Relaxed point defects in CdCu2S2 (P-3m1)

Each is one defect in a periodic cell, named by the atoms that it adds and removes. Nearby atoms may have rearranged, and its site needn't be the most stable one. Unless it was free, the lattice is the bulk crystal's, which may come from another functional.

One S vacancy (Cd12Cu24S23, charge +2), relaxed in r2SCAN+rVV10:
59
Lattice="7.6433 0 -6.4921 -3.8217 6.6193 -6.4921 3.8217 6.6193 6.4921" pbc="T T T"
Cu 3.79 4.364 -9.118
Cu 1.436 7.453 -9.047
S 1.956 5.494 -8.116
S 5.651 5.431 -8.047
Cd 3.794 6.57 -6.509
Cd 5.751 9.936 -6.531
Cd 5.694 3.276 -6.428
Cd -3.771 6.598 -6.441
Cd -0.032 6.637 -6.43
Cd 7.649 6.587 -6.411
S 1.947 7.747 -4.955
S 5.668 7.745 -4.975
S 3.795 10.978 -4.96
S 0.003 4.393 -4.867
S 3.766 4.4 -4.885
S 7.642 11 -4.908
S 5.66 1.074 -4.783
S 7.653 4.431 -4.73
S -1.858 7.685 -4.693
Cu 7.633 2.161 -4.633
Cu 5.644 5.525 -3.991
Cu 0.06 8.906 -3.997
Cu 5.709 12.002 -4.004
Cu 3.708 2.269 -3.903
Cu -1.941 5.427 -3.936
Cu 1.871 5.569 -3.938
Cu 3.809 8.824 -3.882
Cu 7.613 8.769 -3.943
Cu 1.877 1.092 -2.56
Cu 3.734 4.467 -2.584
Cu 1.846 7.733 -2.586
Cu 5.722 7.718 -2.598
Cu 3.826 11.029 -2.588
Cu 0.097 11.098 -2.625
Cu -0.011 4.462 -2.537
Cu 7.673 4.921 -2.5
Cu 9.571 7.782 -2.535
Cu -1.14 7.302 -2.446
S 0.028 2.214 -1.554
S 3.832 2.273 -1.562
S 5.687 5.504 -1.638
S 9.63 5.502 -1.565
S 1.89 5.556 -1.6
S 3.83 8.824 -1.624
S 7.632 8.801 -1.619
S 0.051 8.974 -1.604
S 1.974 12.154 -1.599
Cd 5.704 3.348 -0.038
Cd 7.64 6.643 0.008
Cd 3.802 6.66 0.003
Cd 1.958 9.929 0.029
Cd 5.712 9.905 -0.001
Cd 1.905 3.351 0.052
S 3.815 4.455 1.574
S 1.898 7.734 1.627
S 5.71 7.711 1.611
Cu 5.806 5.54 2.556
Cu 2.013 5.585 2.595
Cu 3.829 8.842 2.629

One S vacancy (Cd12Cu24S23, charge -2), loosely relaxed in r2SCAN+rVV10:
59
Lattice="7.6433 0 -6.4921 -3.8217 6.6193 -6.4921 3.8217 6.6193 6.4921" pbc="T T T"
Cd 3.86 6.628 -12.802
Cu 3.558 8.749 -9.323
Cu 3.88 4.424 -8.989
Cu 5.775 7.625 -9.013
Cu 1.32 7.428 -8.822
S 1.88 5.334 -8.151
S 5.985 5.228 -8.044
Cd 3.876 6.893 -7.323
Cd 5.166 9.535 -7.18
Cd 0.004 6.617 -6.401
Cd 7.637 6.553 -6.401
Cd 5.781 3.213 -6.318
S 3.815 4.505 -4.958
S 1.986 7.8 -5.033
S 5.783 7.922 -4.986
S 0.04 4.324 -4.903
S 3.774 11.064 -4.943
S -1.811 7.676 -4.798
S 7.682 11.056 -4.812
S 7.628 4.388 -4.645
S 5.938 1.228 -4.493
Cu 5.652 12.129 -4.175
Cu 1.982 5.659 -4.053
Cu 5.675 5.723 -4.146
Cu 3.848 2.285 -4.039
Cu 3.81 8.831 -4.046
Cu 0.186 8.886 -3.974
Cu -1.881 5.439 -3.863
Cu 7.619 8.876 -3.901
Cu 3.819 4.472 -2.667
Cu 5.685 7.895 -2.666
Cu 3.777 11.05 -2.673
Cu 1.994 1.053 -2.584
Cu 0.189 4.374 -2.644
Cu 1.991 7.719 -2.638
Cu 9.551 7.719 -2.582
Cu 0.057 11.011 -2.513
Cu 7.582 4.551 -2.309
S 5.61 5.794 -1.737
S 0.041 8.786 -1.654
S 3.671 2.366 -1.58
S 1.922 5.553 -1.618
S 3.766 8.927 -1.634
S 1.931 12.151 -1.564
S 0.068 2.079 -1.506
S 9.621 5.585 -1.518
S 7.705 8.796 -1.535
Cd 6.061 3.16 -0.631
Cd 3.813 6.624 0.01
Cd 7.621 6.574 0.006
Cd 1.833 9.935 0.029
Cd 5.747 9.89 0.031
Cd 1.819 3.319 0.186
S 3.799 4.45 1.621
S 1.931 7.727 1.621
S 5.763 7.715 1.617
Cu 5.7 5.449 2.54
Cu 1.95 5.465 2.654
Cu 3.849 8.77 2.658

One S vacancy (Cd12Cu24S23, charge -1, atomic moments summing to 0.7 μB), loosely relaxed in r2SCAN+rVV10:
59
Lattice="7.6433 0 -6.4921 -3.8217 6.6193 -6.4921 3.8217 6.6193 6.4921" pbc="T T T"
Cd 3.871 6.635 -12.811
Cu 3.634 8.827 -9.494
Cu 3.861 4.448 -9.002
Cu 5.85 7.614 -9.016
Cu 1.412 7.478 -8.848
S 1.88 5.37 -8.155
S 5.91 5.365 -8.051
Cd 3.805 7.014 -7.331
Cd 5.263 9.58 -7.165
Cd 1.94 3.285 -6.46
Cd 5.751 3.257 -6.358
Cd 0.003 6.626 -6.395
Cd 7.645 6.561 -6.368
S 1.997 7.743 -5.018
S 5.75 7.884 -4.986
S 3.755 11.017 -4.971
S 0.022 4.33 -4.884
S 3.815 4.49 -4.939
S -1.831 7.701 -4.779
S 7.653 11.05 -4.822
S 7.611 4.263 -4.562
S 5.893 1.193 -4.547
Cu 5.604 12.121 -4.167
Cu 5.704 5.71 -4.12
Cu 3.817 2.296 -4.016
Cu 1.939 5.593 -4.016
Cu 3.797 8.831 -3.997
Cu 0.221 8.867 -3.974
Cu -1.883 5.4 -3.897
Cu 7.603 8.881 -3.918
Cu 3.773 11.038 -2.674
Cu 1.984 1.055 -2.588
Cu 0.115 4.361 -2.612
Cu 3.808 4.471 -2.644
Cu 2.01 7.664 -2.604
Cu 9.563 7.724 -2.586
Cu 5.7 7.873 -2.645
Cu 0.028 11.019 -2.557
Cu 7.628 4.635 -2.278
S 5.642 5.724 -1.725
S 0.063 8.802 -1.657
S 3.708 2.329 -1.569
S 1.888 5.518 -1.596
S 7.703 8.789 -1.563
S 3.783 8.892 -1.631
S 1.938 12.154 -1.578
S 0.035 2.133 -1.51
S 9.634 5.564 -1.528
Cd 6.079 3.13 -0.623
Cd 3.817 6.606 0.006
Cd 1.837 9.943 0.032
Cd 7.675 6.61 0.059
Cd 1.839 3.317 0.186
S 3.795 4.436 1.61
S 1.921 7.718 1.62
S 5.752 7.707 1.62
Cu 5.706 5.447 2.536
Cu 1.917 5.495 2.604
Cu 3.858 8.769 2.655

One Cu vacancy (Cd12Cu23S24, charge -1), relaxed in r2SCAN+rVV10:
59
Lattice="7.6433 0 -6.4921 -3.8217 6.6193 -6.4921 3.8217 6.6193 6.4921" pbc="T T T"
Cd 3.809 6.665 -12.903
Cu 5.64 7.748 -9.178
Cu 1.988 7.833 -9.176
Cu 3.827 4.413 -9.073
S 3.843 8.831 -8.196
S 1.911 5.542 -8.083
S 5.738 5.506 -8.093
Cd 1.925 3.323 -6.489
Cd 0.005 6.628 -6.495
Cd 7.637 6.623 -6.496
Cd 3.834 6.667 -6.532
Cd 1.944 9.899 -6.523
Cd 5.686 9.919 -6.529
Cd 5.781 3.295 -6.411
S 5.636 1.06 -4.933
S -0.003 4.404 -4.884
S 3.812 4.44 -4.893
S 7.641 4.505 -4.928
S -1.85 7.666 -4.934
S 1.919 7.723 -4.884
S 5.71 7.736 -4.886
S 3.799 11.011 -4.886
S 7.602 11.016 -4.891
Cu 3.81 2.222 -3.907
Cu -1.918 5.495 -3.906
Cu 1.908 5.521 -3.906
Cu 5.731 5.518 -3.893
Cu -0.004 8.824 -3.888
Cu 3.821 8.824 -3.887
Cu 7.638 8.818 -3.907
Cu 5.731 12.147 -3.881
Cu 7.634 4.316 -2.675
Cu 1.913 1.105 -2.575
Cu 0.002 4.414 -2.576
Cu 3.818 4.411 -2.582
Cu 1.913 7.714 -2.573
Cu 5.741 7.736 -2.572
Cu 9.554 7.725 -2.578
Cu 0 11.045 -2.578
Cu 3.817 11.036 -2.574
S 0.016 2.21 -1.601
S 3.831 2.223 -1.6
S 1.936 5.503 -1.596
S 5.765 5.524 -1.591
S 9.584 5.524 -1.594
S 0.005 8.811 -1.59
S 3.835 8.827 -1.581
S 7.665 8.849 -1.597
S 1.908 12.134 -1.598
Cd 3.821 6.603 0.008
Cd 7.645 6.615 -0.005
Cd 1.895 9.941 0.007
Cd 1.874 3.277 0.082
S 3.827 4.398 1.604
S 1.904 7.735 1.607
S 5.707 7.719 1.607
Cu 1.914 5.51 2.599
Cu 5.739 5.515 2.586
Cu 3.821 8.824 2.584

One Cd vacancy (Cd11Cu24S24, charge -2), relaxed in r2SCAN+rVV10:
59
Lattice="7.6433 0 -6.4921 -3.8217 6.6193 -6.4921 3.8217 6.6193 6.4921" pbc="T T T"
Cu 3.827 4.439 -8.986
Cu 1.923 7.735 -9.009
Cu 5.711 7.705 -9.006
S 1.913 5.522 -8.084
S 5.761 5.506 -8.089
S 3.836 8.837 -8.088
Cd 5.764 3.207 -6.501
Cd -0.096 6.646 -6.493
Cd 3.822 6.618 -6.469
Cd 1.915 9.927 -6.494
Cd 5.799 10 -6.5
S 3.806 4.401 -4.889
S 7.587 4.394 -4.918
S -0.002 4.452 -4.92
S 1.895 7.728 -4.889
S 5.729 7.718 -4.894
S 3.843 10.997 -4.916
S 5.698 1.095 -4.842
S -1.915 7.742 -4.833
S 7.644 11.002 -4.831
Cu 3.851 2.127 -3.865
Cu 7.622 2.111 -3.934
Cu 1.909 5.508 -3.897
Cu 5.737 5.514 -3.899
Cu -2.005 5.563 -3.935
Cu -0.082 8.823 -3.857
Cu 3.819 8.83 -3.897
Cu 7.697 8.899 -3.85
Cu 5.84 12.186 -3.919
Cu 1.808 1.054 -2.571
Cu -0.051 4.338 -2.644
Cu 3.826 4.408 -2.595
Cu 7.728 4.415 -2.637
Cu 1.909 7.723 -2.595
Cu 5.734 7.728 -2.598
Cu 9.654 7.669 -2.564
Cu 0.022 11.13 -2.561
Cu 3.794 11.113 -2.631
S 0.003 2.234 -1.663
S 9.556 5.493 -1.666
S 1.947 12.143 -1.654
S 3.8 2.238 -1.581
S 1.917 5.516 -1.601
S 5.752 5.508 -1.607
S 0.057 8.84 -1.575
S 3.84 8.834 -1.603
S 7.648 8.781 -1.576
Cd 1.842 3.24 0.004
Cd 0 6.617 -0.001
Cd 3.825 6.617 -0.027
Cd 7.743 6.584 -0.003
Cd 5.731 9.928 -0.003
Cd 1.886 10.029 0.004
S 3.811 4.397 1.592
S 1.883 7.73 1.59
S 5.735 7.713 1.591
Cu 1.935 5.529 2.502
Cu 5.723 5.505 2.511
Cu 3.821 8.796 2.491

One interstitial S atom (Cd12Cu24S25, charge -2), loosely relaxed in r2SCAN+rVV10:
61
Lattice="7.6433 0 -6.4921 -3.8217 6.6193 -6.4921 3.8217 6.6193 6.4921" pbc="T T T"
S 3.163 6.739 -9.572
Cu 3.862 4.505 -9.46
Cu 5.984 7.909 -9.026
S 5.941 5.689 -7.983
S 4.298 9.082 -7.799
S 1.429 5.067 -7.601
Cd 3.582 6.556 -6.926
Cd 5.786 3.48 -6.65
Cd 2.049 9.844 -6.581
Cd -0.131 6.654 -6.49
Cd 6.006 10.077 -6.312
Cd 7.434 0.159 -6.081
S 5.216 1.389 -5.41
S 8.057 11.019 -5.194
S 1.975 7.683 -5.02
S 3.886 4.624 -4.938
S 5.69 7.594 -4.874
S -1.768 7.747 -4.877
S 7.652 4.225 -4.782
S 3.89 11.009 -4.81
S 0.013 4.274 -4.635
Cu 7.524 8.819 -4.286
Cu 3.304 2.528 -4.24
Cu 1.875 5.424 -4.036
Cu 0.161 8.849 -3.99
Cu 3.847 8.778 -4.044
Cu 5.83 5.467 -3.907
Cu -1.608 5.637 -3.783
Cu 7.704 2.229 -3.63
Cu 5.264 11.963 -3.38
Cu 5.131 1.332 -3.146
Cu 1.931 7.624 -2.726
Cu -0.051 11.075 -2.671
Cu 3.781 4.467 -2.647
Cu 5.961 7.75 -2.554
Cu 9.402 7.716 -2.622
Cu 2.157 1.041 -2.509
Cu 7.766 4.473 -2.46
Cu 3.416 10.701 -2.352
Cu -0.039 4.234 -2.298
S 7.742 9.137 -1.932
S 3.892 2.348 -1.665
S 9.667 5.643 -1.698
S 3.895 8.539 -1.722
S 0.256 8.91 -1.675
S 1.779 12.18 -1.663
S 1.908 5.502 -1.638
S 5.748 5.511 -1.601
S 0.149 2.055 -1.46
Cd 7.607 6.432 -0.137
Cd 5.904 9.575 -0.054
Cd 2.27 9.922 -0.062
Cd 1.923 3.333 0.025
Cd 3.745 6.502 -0.032
Cd 0.063 6.777 0.029
S 3.894 4.371 1.52
S 5.542 7.613 1.625
S 1.964 7.718 1.587
Cu 1.85 5.492 2.421
Cu 5.87 5.47 2.558
Cu 3.876 8.754 2.784

One interstitial S atom (Cd12Cu24S25, charge -1, atomic moments summing to 0.9 μB), loosely relaxed in r2SCAN+rVV10:
61
Lattice="7.6433 0 -6.4921 -3.8217 6.6193 -6.4921 3.8217 6.6193 6.4921" pbc="T T T"
S 3.117 6.787 -9.418
Cu 3.81 4.551 -9.321
Cu 5.978 7.899 -9.012
S 5.922 5.668 -8.012
S 4.294 9.127 -7.816
S 1.485 5.016 -7.649
Cd 3.641 6.616 -6.819
Cd 5.798 3.477 -6.651
Cd 2.053 9.86 -6.584
Cd -0.094 6.66 -6.493
Cd 6.009 10.083 -6.312
Cd 7.468 0.129 -6.207
S 5.301 1.376 -5.4
S 8.011 11.049 -5.1
S 1.949 7.695 -5.023
S 3.896 4.632 -4.938
S 5.707 7.593 -4.888
S -1.824 7.733 -4.864
S 7.662 4.238 -4.793
S 3.886 11.007 -4.782
S 0.017 4.318 -4.717
Cu 3.258 2.569 -4.285
Cu 7.526 8.862 -4.269
Cu 1.886 5.387 -4.011
Cu 0.126 8.838 -4.002
Cu 3.85 8.771 -4.035
Cu 5.831 5.464 -3.901
Cu -1.643 5.604 -3.806
Cu 7.729 2.19 -3.67
Cu 5.281 11.979 -3.38
Cu 5.071 1.341 -3.172
Cu 1.913 7.595 -2.742
Cu 9.421 7.712 -2.651
Cu 3.802 4.451 -2.637
Cu 5.954 7.759 -2.56
Cu -0.033 11.077 -2.643
Cu 2.152 1.062 -2.524
Cu 7.775 4.486 -2.493
Cu -0.03 4.25 -2.36
Cu 3.44 10.691 -2.296
S 7.762 9.097 -1.932
S 9.674 5.651 -1.703
S 3.87 8.515 -1.729
S 0.249 8.91 -1.674
S 3.888 2.35 -1.635
S 1.903 5.491 -1.64
S 5.765 5.52 -1.593
S 1.807 12.2 -1.616
S 0.153 2.092 -1.522
Cd 7.624 6.439 -0.11
Cd 5.887 9.507 -0.097
Cd 1.921 3.321 0.029
Cd 3.742 6.489 -0.032
Cd 0.057 6.745 0.011
Cd 2.19 9.909 -0.043
S 3.904 4.375 1.543
S 5.566 7.588 1.625
S 1.954 7.714 1.561
Cu 1.893 5.477 2.411
Cu 5.842 5.444 2.592
Cu 3.869 8.779 2.7

One interstitial Cu atom (Cd12Cu25S24, charge +1), loosely relaxed in r2SCAN+rVV10:
61
Lattice="7.6433 0 -6.4921 -3.8217 6.6193 -6.4921 3.8217 6.6193 6.4921" pbc="T T T"
Cu 3.816 6.615 -10.724
Cu 3.825 4.486 -9.103
Cu 1.963 7.694 -9.109
Cu 5.665 7.683 -9.098
S 1.918 5.511 -8.071
S 5.77 5.516 -8.071
S 3.823 8.846 -8.069
Cd 5.743 3.328 -6.487
Cd 0.021 6.607 -6.49
Cd 3.819 6.62 -6.465
Cd 5.704 9.922 -6.496
S 5.678 1.116 -4.919
S 0.016 4.398 -4.89
S 3.819 4.393 -4.89
S 7.628 4.442 -4.884
S -1.892 7.749 -4.914
S 1.878 7.722 -4.887
S 5.728 7.734 -4.887
S 3.777 11.011 -4.889
S 7.629 10.991 -4.918
Cu 3.827 2.207 -3.875
Cu 1.957 5.525 -3.938
Cu 5.705 5.545 -3.934
Cu -0.007 8.818 -3.874
Cu 3.804 8.775 -3.938
Cu 7.634 8.833 -3.88
Cu 7.664 2.42 -3.825
Cu -1.724 5.403 -3.826
Cu 5.532 12.02 -3.833
Cu 1.912 1.105 -2.583
Cu 3.825 4.418 -2.587
Cu 1.912 7.722 -2.584
Cu 5.729 7.727 -2.586
Cu 9.553 7.727 -2.584
Cu -0.001 11.034 -2.582
Cu 0.148 4.421 -2.545
Cu 7.573 4.542 -2.541
Cu 3.744 10.901 -2.549
S 3.829 2.196 -1.599
S 0.009 2.257 -1.631
S 1.959 5.544 -1.602
S 5.703 5.538 -1.599
S 9.525 5.494 -1.63
S 0.003 8.843 -1.6
S 3.841 8.788 -1.6
S 7.675 8.84 -1.604
S 1.971 12.12 -1.629
Cd 1.91 3.349 -0.019
Cd 5.693 3.309 -0.011
Cd 7.611 6.602 -0.019
Cd 0.02 6.657 -0.011
Cd 1.941 9.915 -0.014
Cd 5.751 9.898 -0.018
Cd 3.821 6.621 0.069
S 3.799 4.4 1.617
S 1.893 7.735 1.617
S 5.734 7.722 1.616
Cu 1.907 5.52 2.574
Cu 5.726 5.511 2.572
Cu 3.831 8.825 2.573
Cd 3.827 6.622 6.164

One interstitial Cd atom (Cd13Cu24S24, charge +2), loosely relaxed in r2SCAN+rVV10:
61
Lattice="7.6433 0 -6.4921 -3.8217 6.6193 -6.4921 3.8217 6.6193 6.4921" pbc="T T T"
Cd 3.514 7.022 -9.842
Cu 4.068 4.352 -9.167
Cu 0.721 6.988 -9.191
Cu 5.968 7.704 -8.351
S 2.002 5.393 -8.223
S 3.952 8.96 -8.169
S 5.764 5.435 -8.033
Cd 5.816 9.966 -6.552
Cd -0.01 6.59 -6.54
Cd 5.753 3.233 -6.359
Cd 3.8 6.673 -6.44
S -1.93 7.658 -4.98
S 1.84 7.728 -5.018
S 3.639 10.989 -4.961
S 7.718 11.053 -4.972
S 5.46 1.056 -4.94
S 0 4.429 -4.883
S 3.773 4.465 -4.945
S 7.602 4.471 -4.922
S 5.739 7.738 -4.903
Cu 3.664 2.306 -3.99
Cu 1.884 5.576 -3.966
Cu 5.697 5.582 -3.96
Cu 5.685 10.967 -3.968
Cu -0.145 8.72 -3.9
Cu 7.636 8.82 -3.92
Cu 3.97 8.928 -3.932
Cu 8.819 2.844 -3.805
Cu -1.635 5.78 -3.752
Cu 2.011 7.791 -2.755
Cu -0.036 10.972 -2.665
Cu 1.885 1.065 -2.625
Cu 3.786 4.481 -2.649
Cu 7.617 4.653 -2.586
Cu 9.547 7.721 -2.581
Cu 5.772 7.777 -2.55
Cu 0.083 4.402 -2.528
Cu 3.697 11.072 -2.47
S 3.782 2.284 -1.668
S 1.93 5.604 -1.661
S -0.004 2.226 -1.606
S 5.692 5.536 -1.647
S 9.585 5.524 -1.637
S 3.834 8.818 -1.63
S 7.697 8.834 -1.591
S 0.224 8.882 -1.644
S 1.832 12.151 -1.612
Cd 5.699 3.261 -0.139
Cd 1.893 3.385 -0.131
Cd 7.578 6.557 -0.057
Cd 11.364 6.665 -0.073
Cd 0.095 6.641 0.036
Cd 3.791 6.609 -0.008
Cd 2.016 9.937 0.037
Cd 5.741 9.889 -0.005
S 3.797 4.368 1.524
S 1.9 7.741 1.622
S 5.641 7.709 1.558
Cu 1.983 5.511 2.53
Cu 5.723 5.507 2.571
Cu 3.816 8.837 2.581

Cu in place of one S atom (Cd12Cu25S23, charge +1), loosely relaxed in r2SCAN+rVV10:
60
Lattice="7.6433 0 -6.4921 -3.8217 6.6193 -6.4921 3.8217 6.6193 6.4921" pbc="T T T"
Cd 3.83 6.6 -12.94
Cu 3.825 4.419 -9.073
Cu 1.874 7.716 -9.019
Cu 5.751 7.698 -8.996
S 1.918 5.519 -8.125
S 5.772 5.494 -8.106
Cu 3.81 8.817 -8.13
Cd 3.832 6.664 -6.579
Cd 5.681 9.898 -6.581
Cd 5.722 3.309 -6.461
Cd 0.015 6.617 -6.467
S -0.001 4.401 -4.882
S 3.802 4.452 -4.91
S 1.922 7.716 -4.898
S 5.726 7.759 -4.903
S 3.801 11.037 -4.91
S 7.601 11.009 -4.891
S 5.723 1.116 -4.822
S 7.635 4.407 -4.804
S -1.918 7.718 -4.802
Cu 7.642 2.207 -3.996
Cu 5.694 5.582 -3.964
Cu 3.794 2.251 -3.925
Cu -1.911 5.458 -3.935
Cu 1.916 5.522 -3.908
Cu 0.04 8.823 -3.932
Cu 3.809 8.83 -3.912
Cu 7.636 8.824 -3.905
Cu 5.702 12.08 -3.938
Cu 1.907 1.107 -2.588
Cu 0.019 4.379 -2.581
Cu 3.822 4.421 -2.587
Cu 1.919 7.711 -2.576
Cu 9.56 7.73 -2.583
Cu 5.689 7.77 -2.574
Cu 0.022 11.033 -2.607
Cu 3.808 11.028 -2.587
Cu 7.647 4.437 -2.499
S 5.738 5.547 -1.663
S 0.009 2.18 -1.574
S 3.815 2.209 -1.61
S 1.91 5.509 -1.599
S 9.577 5.511 -1.618
S 0.007 8.833 -1.631
S 3.796 8.844 -1.607
S 7.661 8.818 -1.606
S 1.927 12.155 -1.593
Cd 5.757 3.304 -0.082
Cd 1.903 3.314 0.039
Cd 0.005 6.63 0.007
Cd 3.814 6.617 -0.005
Cd 7.645 6.624 -0.005
Cd 5.737 9.924 -0.006
Cd 1.89 9.951 0.02
S 3.843 4.397 1.572
S 1.9 7.713 1.605
S 5.723 7.721 1.603
Cu 1.943 5.518 2.567
Cu 5.737 5.515 2.586
Cu 3.815 8.814 2.591

Cu in place of one S atom (Cd12Cu25S23, charge -1), relaxed in r2SCAN+rVV10:
60
Lattice="7.6433 0 -6.4921 -3.8217 6.6193 -6.4921 3.8217 6.6193 6.4921" pbc="T T T"
Cu 1.827 7.662 -9.283
Cu 3.896 4.404 -8.993
Cu 5.463 7.78 -8.995
Cu 3.529 8.993 -8.202
S 5.788 5.58 -8.113
S 2.012 5.618 -8.022
Cd 3.814 6.979 -6.589
Cd 5.374 9.834 -6.631
Cd 1.942 3.334 -6.46
Cd 5.715 3.345 -6.528
Cd 7.645 6.638 -6.477
Cd 0.067 6.651 -6.459
Cd 7.634 13.196 -6.458
Cd 2.051 9.861 -6.36
S 5.69 1.087 -5.043
S 7.653 4.403 -4.991
S 0.027 4.396 -4.882
S 3.824 4.468 -4.911
S -1.845 7.673 -4.919
S 7.624 11.021 -4.867
S 5.733 7.792 -4.844
S 1.894 7.644 -4.676
S 3.878 11.085 -4.675
Cu 3.734 2.272 -4.069
Cu 7.648 2.193 -4.012
Cu 5.721 5.617 -4.037
Cu -1.946 5.474 -3.938
Cu 7.639 8.83 -3.899
Cu 1.977 5.509 -3.793
Cu -0.029 8.738 -3.812
Cu 3.721 8.853 -3.813
Cu 5.779 11.976 -3.814
Cu 7.692 4.568 -2.741
Cu 1.987 1.137 -2.606
Cu -0.01 4.414 -2.581
Cu 3.933 4.354 -2.588
Cu 9.559 7.716 -2.578
Cu 0.017 11.013 -2.572
Cu 5.667 7.715 -2.541
Cu 1.845 7.707 -2.351
Cu 3.847 11.082 -2.358
S 3.917 2.165 -1.695
S 5.809 5.503 -1.679
S 9.565 5.473 -1.661
S 0.04 2.158 -1.607
S 7.649 8.827 -1.601
S 1.961 5.419 -1.523
S 3.823 8.839 -1.515
S -0.09 8.855 -1.539
S 1.897 12.161 -1.55
Cd 1.976 3.222 -0.004
Cd 3.852 6.541 -0.001
Cd 7.634 6.552 -0.001
Cd 1.866 9.955 0.039
S 3.868 4.332 1.605
S 1.917 7.728 1.603
S 5.68 7.66 1.582
Cu 2.041 5.533 2.482
Cu 5.764 5.472 2.632
Cu 3.828 8.828 2.589

Cu in place of one S atom (Cd12Cu25S23, charge -3), relaxed in r2SCAN+rVV10:
60
Lattice="7.6433 0 -6.4921 -3.8217 6.6193 -6.4921 3.8217 6.6193 6.4921" pbc="T T T"
Cu 1.933 7.788 -9.244
Cu 3.852 4.502 -9.053
Cu 5.592 7.631 -9.052
S 5.875 5.389 -8.18
S 1.974 5.622 -8.079
Cu 3.754 8.805 -8.136
Cd 3.974 6.866 -6.577
Cd 2.127 9.88 -6.578
Cd 5.78 3.326 -6.475
Cd 1.946 3.39 -6.505
Cd 7.583 6.645 -6.49
Cd 0.075 6.683 -6.48
Cd 5.408 9.74 -6.497
Cd 7.585 13.184 -6.505
S 5.638 1.053 -5.043
S 7.634 4.485 -4.968
S 0.026 4.399 -4.922
S 3.849 4.467 -4.921
S -1.88 7.685 -4.933
S 7.578 11.031 -4.9
S 1.903 7.736 -4.736
S 3.801 11.088 -4.712
S 5.811 7.752 -4.636
Cu 7.676 2.141 -3.978
Cu 3.755 2.221 -4.031
Cu -1.911 5.482 -4.013
Cu 2.001 5.569 -3.9
Cu 5.761 5.566 -3.853
Cu 5.718 12.109 -3.907
Cu 0.011 8.776 -3.846
Cu 3.829 8.796 -3.825
Cu 7.637 8.881 -3.803
Cu 1.954 1.113 -2.608
Cu 7.585 4.306 -2.65
Cu 0.08 4.41 -2.648
Cu 3.846 4.363 -2.612
Cu -0.023 11.026 -2.573
Cu 9.564 7.65 -2.546
Cu 1.897 7.723 -2.42
Cu 3.859 11.141 -2.43
Cu 5.735 7.77 -2.313
S 3.861 2.184 -1.685
S 9.473 5.448 -1.654
S 0.043 2.12 -1.597
S 1.947 5.469 -1.583
S 5.642 5.587 -1.554
S -0.087 8.818 -1.562
S 1.847 12.149 -1.581
S 7.722 8.908 -1.534
S 3.761 8.951 -1.52
Cd 1.948 3.268 -0.019
Cd 7.593 6.539 -0.033
Cd 3.765 6.623 0.026
Cd 1.823 9.953 0.033
S 3.831 4.344 1.6
S 1.883 7.742 1.628
S 5.672 7.717 1.58
Cu 1.96 5.484 2.532
Cu 5.725 5.508 2.59
Cu 3.809 8.829 2.593

Cu in place of one S atom (Cd12Cu25S23, charge -2, atomic moments summing to 0.7 μB), loosely relaxed in r2SCAN+rVV10:
60
Lattice="7.6433 0 -6.4921 -3.8217 6.6193 -6.4921 3.8217 6.6193 6.4921" pbc="T T T"
Cu 1.828 7.679 -9.3
Cu 3.86 4.467 -9.016
Cu 5.489 7.753 -9.029
Cu 3.553 8.901 -8.201
S 5.824 5.542 -8.133
S 1.984 5.62 -8.067
Cd 3.857 6.94 -6.563
Cd 5.359 9.781 -6.625
Cd 1.946 3.366 -6.479
Cd 5.759 3.357 -6.519
Cd 0.081 6.668 -6.451
Cd 7.632 6.654 -6.482
Cd 7.634 13.182 -6.488
Cd 2.045 9.857 -6.404
S 5.683 1.083 -5.05
S 7.653 4.46 -4.991
S 0.033 4.411 -4.873
S 3.836 4.474 -4.91
S -1.857 7.688 -4.925
S 7.622 11.027 -4.864
S 5.765 7.773 -4.749
S 3.841 11.09 -4.709
S 1.866 7.669 -4.647
Cu 3.744 2.27 -4.063
Cu 7.643 2.198 -4.013
Cu 5.728 5.574 -3.954
Cu -1.934 5.499 -3.938
Cu 5.747 12.024 -3.891
Cu 1.982 5.507 -3.809
Cu -0.04 8.758 -3.793
Cu 3.767 8.81 -3.816
Cu 7.611 8.835 -3.844
Cu 7.681 4.419 -2.708
Cu 1.992 1.129 -2.622
Cu 3.922 4.348 -2.591
Cu 0.004 4.415 -2.583
Cu 9.56 7.709 -2.579
Cu 0.01 11.038 -2.573
Cu 5.689 7.68 -2.452
Cu 3.872 11.094 -2.413
Cu 1.852 7.696 -2.342
S 3.914 2.16 -1.692
S 9.536 5.477 -1.659
S 0.061 2.14 -1.623
S 5.78 5.507 -1.626
S 7.684 8.871 -1.577
S 1.912 12.154 -1.577
S 1.981 5.426 -1.544
S -0.097 8.859 -1.535
S 3.814 8.879 -1.529
Cd 1.963 3.234 -0.005
Cd 3.842 6.565 -0.015
Cd 7.629 6.557 -0.02
Cd 1.868 9.956 0.039
S 3.842 4.343 1.612
S 1.908 7.726 1.612
S 5.69 7.684 1.571
Cu 1.989 5.526 2.518
Cu 5.745 5.5 2.61
Cu 3.827 8.826 2.582
